Relaxed structures: amorphous Zr51La20Ta19Cu10

A learned potential made each cell by melting and quenching, and DFT then relaxed it at 0 K.

A cell of the glass, with its volume free (Cu10La19Ta19Zr50), relaxed in r2SCAN:
98
Lattice="13.2402 0 0 0 13.2402 0 0 0 13.2402" pbc="T T T"
Zr 4.825 4.529 0.042
Zr 8.04 9.544 0.023
Zr 9.995 1.371 0.147
Zr 12.522 3.084 0.382
Ta 9.9 11.61 0.432
Ta 7.324 12.787 0.408
Ta 11.027 9.006 0.637
Zr 9.644 4.502 0.883
Cu 4.474 7.085 0.877
Cu 8.918 7.239 1.337
La 1.494 8.861 1.326
Zr 1.515 12.08 1.348
Zr 7.415 2.442 1.445
La 12.257 6.296 1.488
Ta 12.159 0.273 1.675
La 4.634 12.865 1.672
La 2.25 1.969 1.789
Ta 6.955 5.396 1.827
La 1.973 5.367 2.118
Ta 11.973 10.883 2.434
Zr 6.593 8.379 2.505
Zr 7.129 11.19 2.807
Zr 4.95 3.395 2.854
Ta 9.536 9.386 2.92
Zr 10.376 2.382 3.015
Zr 9.651 12.626 3.133
Zr 4.63 6.476 3.399
Zr 3.927 9.812 3.575
La 0.001 3.574 3.738
Zr 9.931 6.132 3.657
Zr 12.275 8.291 3.896
Zr 7.162 0.897 4.082
Zr 7.687 3.862 4.186
Zr 0.928 10.633 4.326
La 2.698 13.217 4.632
Zr 12.246 0.021 4.703
Ta 7.369 6.723 4.749
Ta 1.935 7.829 4.779
Cu 4.886 1.944 5.105
Cu 10.94 4.167 5.249
Zr 7.996 9.665 5.29
La 3.045 4.514 5.513
Zr 11.082 10.619 5.529
Zr 5.011 8.197 5.892
Zr 12.71 6.113 6.029
Ta 10.168 7.743 5.999
Zr 9.857 1.95 6.19
La 5.609 11.76 6.174
Zr 8.857 12.569 6.235
Ta 2.826 10.004 6.473
Zr 8.954 5.072 6.691
Zr 6.88 1.928 6.868
La 13.197 2.153 6.917
Zr 13.19 8.909 6.878
La 5.803 5.097 7.019
Ta 0.851 11.93 7.089
Ta 2.519 7.229 7.273
Zr 7.673 7.798 7.588
Ta 11.523 12.726 7.679
La 3.309 1.471 7.765
Zr 9.4 10.499 8.348
Zr 11.245 4.609 8.524
La 1.547 4.683 8.6
Cu 9.01 0.249 8.769
Cu 10.98 1.776 8.892
Ta 8.686 2.852 8.873
Cu 0.14 7.077 8.942
Zr 6.343 13.174 8.902
Zr 10.715 7.72 8.971
Zr 3.154 11.834 8.988
Ta 2.031 9.023 9.118
La 5.348 9.695 9.284
Zr 12.678 10.622 9.428
La 4.91 6.539 9.74
Zr 8.312 5.587 9.752
Zr 0.674 0.013 9.913
La 5.365 3.043 10.01
Ta 8.12 8.531 10.314
Zr 12.786 2.654 10.514
Zr 10.87 13.012 10.747
Zr 7.988 11.622 11.005
Zr 10.192 3.623 11.298
Zr 12.486 5.522 11.328
Ta 10.315 9.963 11.259
Zr 7.684 1.327 11.379
Zr 12.882 8.366 11.381
Zr 5.068 12.82 11.419
Zr 2.017 10.408 11.487
La 2.53 2.565 11.59
La 2.466 6.649 11.74
Zr 9.813 6.981 11.994
Cu 2.465 12.892 12.165
Ta 7.512 4.106 12.265
Zr 6.748 6.84 12.483
Cu 0.248 0.788 12.627
Zr 12.631 11.371 12.586
Cu 5.348 1.892 13.01
La 4.816 9.784 12.951

A cell of the glass, with its volume free (Cu10La21Ta19Zr52), relaxed in r2SCAN:
102
Lattice="13.4871 0 0 0 13.4871 0 0 0 13.4871" pbc="T T T"
Zr 10.464 2.861 0.12
Zr 8.846 13.274 0.187
Ta 11.212 5.484 0.262
Zr 2.506 4.567 0.438
La 12.842 9.681 0.542
Zr 4.061 12.834 0.47
Ta 7.619 2.447 0.562
Zr 4.733 2.262 0.914
Zr 4.228 9.705 0.889
La 12.005 13.425 0.998
Ta 13.129 3.326 1.12
Zr 5.715 4.93 1.068
Zr 7.229 7.973 1.217
Zr 9.355 10.281 1.477
Zr 1.887 1.675 1.605
Zr 0.121 6.506 1.618
Ta 6.598 0.025 1.966
Zr 1.85 12.096 2.078
Zr 8.705 4.755 2.163
Zr 3.518 6.857 2.186
Cu 6.801 10.673 2.239
Zr 10.474 7.441 2.345
Zr 9.329 1.59 2.78
Zr 11.395 4.309 3.047
Cu 8.821 12.316 3.133
Ta 4.127 0.767 3.212
Ta 6.569 2.804 3.167
Ta 1.047 4.294 3.199
La 2.026 9.421 3.44
Ta 4.608 11.602 3.43
Zr 3.861 4.004 3.516
La 12.216 11.071 3.505
Ta 8.151 8.553 3.741
Ta 5.359 8.907 3.747
Zr 6.437 5.938 3.824
La 13.383 1.466 4.205
Cu 1.736 6.533 4.221
La 12.552 7.406 4.925
Zr 9.29 6.001 5.099
Zr 7.207 11.075 5.088
La 6.581 0.598 5.225
Zr 8.936 3.127 5.157
La 2.25 12.421 5.492
La 10.399 0.022 5.595
Zr 4.083 6.901 5.63
La 10.186 9.918 5.781
La 12.193 4.125 5.948
Ta 4.49 10.169 5.953
La 2.996 2.049 6.19
Zr 1.85 4.982 6.42
La 6.067 4.223 6.57
La 7.2 8.108 6.707
Zr 1.649 8.338 6.844
Cu 13.386 0.773 7.146
Ta 10.436 7.055 7.371
La 13.406 11.313 7.545
Cu 8.23 11.789 7.566
Zr 5.471 12.559 7.702
Cu 4.676 8.385 7.944
Zr 8.434 1.091 7.951
Zr 9.482 4.493 8.027
Ta 12.157 8.702 8.275
Zr 11.233 1.917 8.389
Zr 13.168 6.031 8.498
Zr 3.284 10.511 8.551
Zr 0.499 2.939 8.735
Zr 3.375 3.744 8.916
Zr 3.142 6.611 8.871
Zr 10.63 12.364 8.999
Zr 9.419 9.681 9.083
Zr 6.443 10.255 9.147
La 2.214 0.102 9.398
La 5.677 2.005 9.399
La 6.539 6.239 9.548
Ta 1.094 8.515 9.648
Cu 12.954 0.425 9.733
Zr 10.232 6.996 10.171
Zr 7.795 12.733 10.434
Zr 11.736 4.356 10.697
Ta 1.458 4.916 10.676
Zr 12.104 9.942 10.716
La 8.626 2.786 10.788
Zr 4.687 12.096 10.833
Zr 4.463 8.779 10.908
Zr 10.737 0.613 11.306
Ta 12.941 7.143 11.358
Ta 4.085 5.261 11.472
Zr 7.65 8.713 11.582
Cu 12.648 12.327 11.551
Zr 3.133 2.277 11.764
Zr 0.017 2.326 11.904
La 1.925 10.551 11.932
Zr 9.807 11.126 11.967
Cu 5.801 3.393 12.099
Ta 6.217 0.623 12.462
La 8.139 5.582 12.475
Zr 2.165 7.319 12.564
Zr 1.273 13.361 12.739
Cu 0.107 5.111 12.783
Zr 10.371 8.153 12.889
Zr 6.633 11.189 13.017
Ta 5.043 7.243 13.092

A cell of the glass, with its volume free (Cu10La19Ta19Zr50), relaxed in r2SCAN:
98
Lattice="13.236 0 0 0 13.236 0 0 0 13.236" pbc="T T T"
Zr 9.328 1.109 0.066
Zr 7.967 10.685 0.245
La 10.565 9.136 0.348
Zr 3.239 11.512 0.261
Zr 5.856 13.21 0.439
La 0.11 10.939 0.696
Ta 12.788 0.799 0.762
Zr 12.091 4.218 0.905
Zr 6.938 2.864 1.239
Zr 8.028 7.45 1.314
Zr 2.557 0.869 1.421
Zr 9.143 4.504 1.665
Ta 5.598 5.541 1.737
Zr 5.551 10.016 1.845
Ta 11.246 6.651 2.14
Zr 10.724 12.203 2.161
Zr 3.484 7.733 2.269
Ta 11.077 1.803 2.493
Zr 3.193 3.768 2.546
Zr 0.316 8.665 2.628
Zr 0.946 5.776 2.662
La 7.76 12.927 2.653
Ta 0.518 2.535 2.86
Ta 5.128 1.794 3.094
Ta 2.561 10.448 3.14
Zr 4.479 12.43 3.435
Zr 8.042 9.716 3.48
Zr 0.43 12.704 3.455
Ta 6.246 7.419 3.598
Zr 10.968 9.404 3.763
Zr 11.513 4.329 3.98
Zr 6.485 4.2 4.162
Ta 2.578 1.328 4.427
La 8.653 2.109 4.515
Zr 3.996 5.989 4.665
La 9.202 6.619 4.659
Zr 4.824 9.642 4.822
Ta 1.348 4.262 5.008
Zr 2.089 8.186 5.031
Cu 6.791 11.622 5.05
Zr 12.529 6.911 5.099
Ta 0.175 10.19 5.206
Zr 12.242 1.725 5.262
La 10.253 12.006 5.45
Ta 4.007 3.413 5.593
Ta 2.531 11.634 5.654
Zr 5.283 0.968 5.96
Cu 4.979 11.636 6.662
Zr 0.096 12.69 6.685
Cu 4.576 7.913 6.767
Cu 12.863 3.922 6.945
La 6.61 5.8 6.923
Zr 11.25 9.098 6.898
La 7.682 9.151 6.942
Zr 1.716 2.099 6.997
Zr 10.15 4.056 6.952
Cu 9.805 1.151 7.154
Cu 0.546 8.35 7.321
Zr 7.593 12.686 7.395
Zr 7.479 2.515 7.694
La 2.452 5.785 7.691
Cu 9.755 6.812 7.748
Ta 2.946 9.688 7.71
Zr 12.378 6.148 8.131
Zr 2.969 12.764 8.333
Zr 11.997 1.568 8.434
Zr 0.337 10.662 8.757
Cu 5.737 0.504 8.872
La 10.122 11.464 8.98
Zr 5.459 10.859 9.088
La 4.554 3.179 9.196
La 8.025 5.17 9.641
Ta 10.973 4.168 9.683
La 1.284 3.345 9.833
La 4.77 7.659 9.924
Zr 1.396 7.867 9.907
Zr 9.433 1.513 10.006
La 11.311 8.242 10.16
Ta 2.864 10.612 10.361
La 7.798 8.702 10.844
Zr 7.456 12.505 10.863
La 0.916 0.14 10.975
Ta 12.953 5.403 11.043
Zr 4.237 0.041 11.148
Zr 6.725 2.126 11.228
Cu 0.35 9.878 11.385
Zr 11.74 2.515 11.761
La 11.115 12.191 11.798
Ta 5.395 10.501 11.92
Cu 9.13 3.556 12.127
La 3.161 5.697 12.342
Zr 10.354 5.949 12.329
Zr 6.896 5.264 12.48
Zr 2.73 8.759 12.723
Zr 4.434 2.763 12.944
Zr 1.356 3.157 13.111
Zr 13.211 7.119 13.085
Ta 5.532 7.858 13.2

A cell of the glass, with its volume free (Cu10La21Ta19Zr52), relaxed in r2SCAN:
102
Lattice="13.4871 0 0 0 13.4871 0 0 0 13.4871" pbc="T T T"
Zr 1.855 11.861 0.044
Cu 3.007 7.515 0.231
Zr 4.876 13.338 0.346
Ta 2.605 1.871 0.445
La 8.968 6.979 0.397
Zr 0.744 5.952 0.454
Ta 10.227 12.347 0.591
La 7.129 10.511 0.694
Zr 3.715 4.735 0.95
Zr 13.064 0.173 1.235
La 7.779 4.051 1.374
Ta 11.469 5.047 1.397
Ta 12.069 7.93 1.398
Zr 10.546 1.917 1.531
Ta 12.487 10.824 1.542
Zr 3.78 10.179 1.658
Zr 7.786 0.357 1.791
Ta 5.018 2.246 1.827
Ta 1.245 8.488 1.94
Zr 0.447 3.3 2.185
Zr 9.811 9.876 2.423
Zr 2.683 0.196 2.581
Zr 4.241 7.464 2.841
Cu 5.358 12.339 2.806
Zr 7.278 7.706 2.916
Ta 1.395 11.049 2.979
Cu 2.195 5.713 3.072
Ta 10.37 6.875 3.231
Ta 10.725 12.846 3.211
Ta 3.001 3.187 3.47
Ta 13.221 6.284 3.467
Cu 12.415 1.421 3.566
Zr 5.48 4.713 3.659
Zr 11.37 3.857 4.066
Zr 12.347 9.13 4.195
Zr 5.384 9.957 4.298
La 8.572 1.869 4.361
Ta 2.108 8.674 4.385
Ta 13.104 12.357 4.351
La 7.971 11.808 4.59
La 5.207 1.024 4.726
Zr 8.685 5.323 4.901
Zr 1.321 1.113 5.054
Zr 0.804 4.12 5.293
Zr 9.137 8.644 5.293
Zr 6.058 7.155 5.443
Zr 3.044 11.815 5.381
Zr 3.239 6.03 5.716
Ta 11.256 6.451 5.774
Zr 10.919 11.489 5.988
Zr 11.769 1.023 6.08
Zr 0.608 10.325 6.318
Zr 3.426 3.126 6.455
Zr 0.429 7.204 6.463
La 6.443 4.248 6.724
Cu 6.898 9.282 6.71
Zr 3.523 9.003 6.767
Zr 12.09 4.015 7.224
Ta 11.454 8.825 7.295
La 5.784 11.723 7.281
Cu 3.049 0.359 7.461
Zr 9.002 6.872 7.672
Zr 0.368 12.817 7.667
Zr 0.911 2.082 7.981
La 9.315 3.427 8.009
Ta 1.41 4.961 8.066
Zr 9.081 10.108 8.213
Cu 4.143 5.303 8.283
La 8.838 13.429 8.266
La 5.667 1.373 8.426
Zr 2.78 11.207 8.591
Cu 2.597 7.238 8.659
La 5.739 7.635 8.827
Zr 11.842 6.4 8.937
Zr 11.746 11.491 9.022
Zr 0.543 9.101 9.13
Zr 11.714 1.121 9.215
Zr 3.203 3.248 9.651
Zr 13.001 3.783 10.158
La 6.421 10.705 10.299
La 6.508 4.622 10.358
Zr 11.294 9.099 10.432
Zr 0.811 6.484 10.692
La 3.918 13.291 10.728
La 8.644 7.694 10.81
Cu 1.219 11.222 10.781
La 0.91 0.787 11.168
La 3.306 9.032 11.246
Zr 9.533 11.651 11.21
Zr 3.589 5.754 11.33
La 9.791 4.03 11.399
La 7.533 0.906 11.944
Zr 10.652 0.924 12.133
Zr 12.434 11.847 12.139
Ta 1.821 3.843 12.169
Zr 11.736 6.449 12.219
Zr 4.812 2.858 12.357
Zr 0.235 9.023 12.634
Cu 4.653 11.011 12.653
Zr 12.583 3.232 12.996
Ta 10.728 9.629 13.133
La 5.899 7.178 13.222

A cell of the glass, with its volume free (Cu10La19Ta19Zr50), relaxed in r2SCAN:
98
Lattice="13.2609 0 0 0 13.2609 0 0 0 13.2609" pbc="T T T"
Cu 3.847 5.69 0.089
Zr 9.962 4.671 0.275
Zr 5.249 8.301 0.359
Zr 12.02 2.2 0.53
Zr 0.849 13.216 0.471
Zr 5.381 12.91 0.625
Ta 2.416 8.437 0.76
Zr 4.07 2.762 0.918
La 7.305 2.779 1.224
Ta 12.767 4.877 1.213
Zr 10.452 10.168 1.173
Ta 7.283 10.417 1.474
Cu 11.818 12.551 1.533
La 8.828 0.048 1.811
La 8.396 7.384 1.801
Ta 0.147 7.646 1.88
Zr 2.086 5.182 1.961
Zr 0.821 10.6 2.348
Zr 5.328 5.445 2.366
Zr 1.441 2.238 2.512
Ta 2.922 12.873 2.493
Cu 10.198 3.488 2.627
Zr 4.248 10.184 2.573
Zr 10.869 6.165 2.914
Zr 3.332 7.395 3.438
Zr 11.328 1.397 3.49
Zr 6.313 8.102 3.73
La 5.657 12.942 3.809
Ta 12.75 3.851 3.93
Ta 0.572 13.139 3.93
Zr 11.204 11.598 3.954
La 5.084 2.745 4.068
Zr 11.573 8.819 4.082
La 8.039 4.722 4.247
Ta 0.273 6.356 4.299
Zr 2.466 4.178 4.749
Ta 1.248 8.837 4.692
La 8.064 10.683 4.693
Ta 2.756 11.257 4.811
La 8.39 1.17 5.446
Zr 9.282 7.505 5.446
Zr 2.848 0.724 5.638
Cu 11.239 5.833 5.587
Zr 5.222 5.952 5.687
Zr 4.347 9.059 5.868
Zr 10.722 3.318 5.997
Zr 0.121 11.065 6.055
Zr 11.31 0.136 6.246
Zr 0.435 2.116 6.219
Ta 2.338 6.747 6.313
Ta 0.144 4.809 6.802
Zr 10.361 10.184 6.835
Zr 7.021 8.396 6.923
Zr 12.593 7.851 6.954
La 5.556 12.279 7.042
La 5.499 2.252 7.395
Zr 2.966 4.099 7.576
Ta 1.97 9.011 7.619
La 7.864 4.857 7.986
Zr 2.69 11.685 7.965
Cu 9.524 7.69 8.201
Zr 0.091 0.093 8.591
La 8.723 0.516 8.619
Zr 11.595 2.463 8.639
Zr 11.278 5.613 8.568
Zr 4.415 7.158 8.564
Cu 4.675 9.811 8.563
Cu 11.017 12.003 8.641
Zr 1.44 6.457 9.112
Zr 13.229 10.295 9.103
Zr 2.864 1.239 9.249
Ta 0.844 3.488 9.31
La 7.367 10.775 9.283
Zr 7.24 7.593 9.839
Ta 12.679 7.659 10.388
La 10.379 9.484 10.39
Zr 4.509 12.064 10.544
Zr 2.554 9.238 10.592
La 3.969 4.115 10.773
Ta 1.62 12.258 10.829
Cu 5.284 9.035 10.898
La 9.409 2.801 10.995
Zr 9.616 6.249 11.022
Ta 0.283 1.566 11.132
La 6.276 1.354 11.265
Cu 3.921 7.037 11.333
Zr 12.323 4.563 11.411
La 11.351 12.675 11.626
La 6.672 5.503 12.245
Ta 3.137 0.859 12.27
Zr 1.306 6.483 12.305
Zr 8.197 8.911 12.426
Cu 5.929 10.718 12.434
Zr 0.176 9.74 12.523
Zr 8.261 12.01 12.468
Ta 1.426 3.222 12.926
Zr 11.387 7.407 13.054
Zr 3.072 10.985 13.103

A cell of the glass, with its volume free (Cu10La21Ta19Zr52), relaxed in r2SCAN:
102
Lattice="13.4942 0 0 0 13.4942 0 0 0 13.4942" pbc="T T T"
Zr 1.762 0.196 0.016
Cu 7.291 0.192 0.039
Zr 0.734 10.698 0.258
Zr 1.425 3.199 0.45
Zr 6.804 8.02 0.704
La 2.219 6.136 0.876
Zr 10.962 9.649 0.889
Cu 12.046 3.298 0.976
Ta 3.49 11.597 1.17
Cu 7.616 2.318 1.263
Zr 9.67 6.82 1.28
Zr 13.097 1.088 1.664
La 4.627 3.186 1.725
Zr 7.307 5.103 1.898
Zr 8.136 10.594 1.907
Cu 8.701 0.05 2.015
Ta 5.287 9.812 2.158
La 12.685 5.651 2.461
Zr 2.378 9.21 2.483
La 5.9 13.331 2.485
Zr 4.682 6.773 2.701
Zr 2.776 0.758 2.911
La 9.882 2.801 2.908
La 11.144 12.283 2.895
Zr 1.053 12.031 2.982
La 12.662 8.753 3.252
Zr 7.475 7.779 3.578
Zr 3.93 11.399 4.297
Cu 6.678 10.299 4.386
La 13.45 2.429 4.486
La 7.006 2.995 4.818
La 1.848 7.027 4.844
La 8.289 12.649 4.869
La 3.257 3.461 4.99
La 9.829 5.668 4.953
La 9.872 9.547 5.107
Ta 5.915 5.94 5.316
Zr 4.676 8.517 5.33
Zr 1.153 10.231 5.592
La 10.375 1.613 5.84
Zr 1.87 13.208 5.769
La 5.19 0.492 6.316
Ta 7.693 7.755 6.528
La 12.47 7.919 6.505
La 12.173 12.285 6.453
Cu 3.633 6.001 6.689
Zr 6.512 10.279 7.056
Ta 3.627 10.647 7.2
Ta 5.096 3.84 7.414
La 0.3 4.979 7.446
Zr 7.624 5.143 7.55
Zr 10.397 3.53 8.014
Cu 9.212 9.563 8.022
Zr 2.004 8.164 8.135
La 9.004 12.786 8.117
Zr 5.178 7.538 8.266
La 13.303 1.579 8.433
Zr 10.429 6.521 8.359
Ta 2.867 2.778 8.451
Ta 1.343 11.15 8.466
Zr 3.043 13.295 8.575
Zr 7.493 2.219 8.657
Cu 3.136 5.32 8.883
Zr 12.303 10.158 8.857
Zr 5.676 12.494 9.22
Zr 7.972 7.451 9.593
Ta 4.985 1.761 9.843
Cu 10.434 8.653 9.911
Ta 3.862 9.664 9.924
Zr 5.811 4.947 10.098
Zr 6.873 10.223 10.064
Zr 13.07 7.217 10.18
Cu 9.589 10.877 10.242
Ta 8.857 4.613 10.278
Ta 11.622 4.535 10.425
Zr 1.023 4.319 10.523
Zr 11.184 13.096 10.497
Ta 9.749 2.104 10.624
Zr 1.94 1.254 10.79
Zr 2.908 6.967 10.9
Ta 1.245 9.563 10.869
Ta 0.319 12.238 10.985
Zr 7.72 13.402 10.963
Ta 5.774 7.834 11.304
Zr 3.277 11.898 11.514
Zr 3.663 3.452 11.641
Zr 11.903 10.063 11.757
Zr 10.598 6.866 11.905
Zr 12.642 2.039 11.976
Zr 7.035 2.846 12.113
Zr 8.674 9.121 12.261
Ta 7.794 5.961 12.464
Zr 4.7 0.706 12.696
Ta 12.855 5.159 12.763
Zr 6.035 11.067 12.943
Zr 9.335 11.851 12.993
Zr 9.865 4.107 13.114
Zr 5.101 5.522 13.109
Zr 3.612 8.965 13.13
Zr 0.263 7.923 13.153
Ta 12.178 12.663 13.252
Zr 10.05 1.187 13.359
